Relaxed surfaces of BTiIn (P-6m2)

Miller indices refer to the conventional cell with roughly a = 3.1 Å, c = 10.6 Å. A slab's termination, or an adsorbate's site, needn't be the most stable one. Unless it was free, the lattice is the bulk crystal's, which may come from another functional.

A (0001) slab with O added as an adsorbate (B8In8OTi8), relaxed in RPBE with the first 16 atoms held:
25
Lattice="6.2971 0 0 -3.1485 5.4534 0 0 0 22.5978" pbc="T T F"
In 0 1.818 6.055
In 3.149 1.818 6.055
In -1.574 4.545 6.055
In 1.574 4.545 6.055
Ti 0 0 8.518
Ti 3.149 0 8.518
Ti -1.574 2.727 8.518
Ti 1.574 2.727 8.518
B 1.574 0.909 10.049
B 4.723 0.909 10.049
B 0 1.818 10.049
B 3.149 1.818 10.049
B 0 3.636 10.049
B 3.149 3.636 10.049
B -1.574 4.545 10.049
B 1.574 4.545 10.049
Ti 0.001 0 11.591
Ti 3.148 0 11.591
Ti -1.574 2.727 11.554
Ti 1.574 2.726 11.591
In 1.574 4.545 13.973
In 0.051 1.789 14.062
In 3.098 1.789 14.062
In -1.574 4.603 14.062
O -1.574 2.727 15.169

A (0001) slab with O added as an adsorbate (B8In8OTi8), relaxed in RPBE with the first 16 atoms held:
25
Lattice="6.2971 0 0 -3.1485 5.4534 0 0 0 22.5978" pbc="T T F"
In 0 1.818 6.055
In 3.149 1.818 6.055
In -1.574 4.545 6.055
In 1.574 4.545 6.055
Ti 0 0 8.518
Ti 3.149 0 8.518
Ti -1.574 2.727 8.518
Ti 1.574 2.727 8.518
B 1.574 0.909 10.049
B 4.723 0.909 10.049
B 0 1.818 10.049
B 3.149 1.818 10.049
B 0 3.636 10.049
B 3.149 3.636 10.049
B -1.574 4.545 10.049
B 1.574 4.545 10.049
Ti 0 0 11.609
Ti -1.567 2.731 11.568
Ti 1.567 2.731 11.568
Ti 0 5.445 11.568
In 3.149 1.818 13.965
In 0 1.803 14.098
In -1.587 4.553 14.099
In 1.587 4.553 14.099
O 0 3.635 15.311

A (0001) slab with CH3 added as an adsorbate (B8CH3In8Ti8), relaxed in RPBE with the first 16 atoms held:
28
Lattice="6.2971 0 0 -3.1485 5.4534 0 0 0 22.5978" pbc="T T F"
In 0 1.818 6.055
In 3.149 1.818 6.055
In -1.574 4.545 6.055
In 1.574 4.545 6.055
Ti 0 0 8.518
Ti 3.149 0 8.518
Ti -1.574 2.727 8.518
Ti 1.574 2.727 8.518
B 1.574 0.909 10.049
B 4.723 0.909 10.049
B 0 1.818 10.049
B 3.149 1.818 10.049
B 0 3.636 10.049
B 3.149 3.636 10.049
B -1.574 4.545 10.049
B 1.574 4.545 10.049
Ti 0 0.017 11.583
Ti 3.149 0 11.568
Ti -1.56 2.718 11.583
Ti 1.56 2.718 11.583
In 3.149 1.844 13.98
In -1.597 4.532 13.98
In 1.597 4.532 13.98
In 0 1.818 14.238
C 0 1.818 16.488
H 0.887 1.281 16.844
H 5.389 1.318 16.844
H 0.021 2.854 16.844
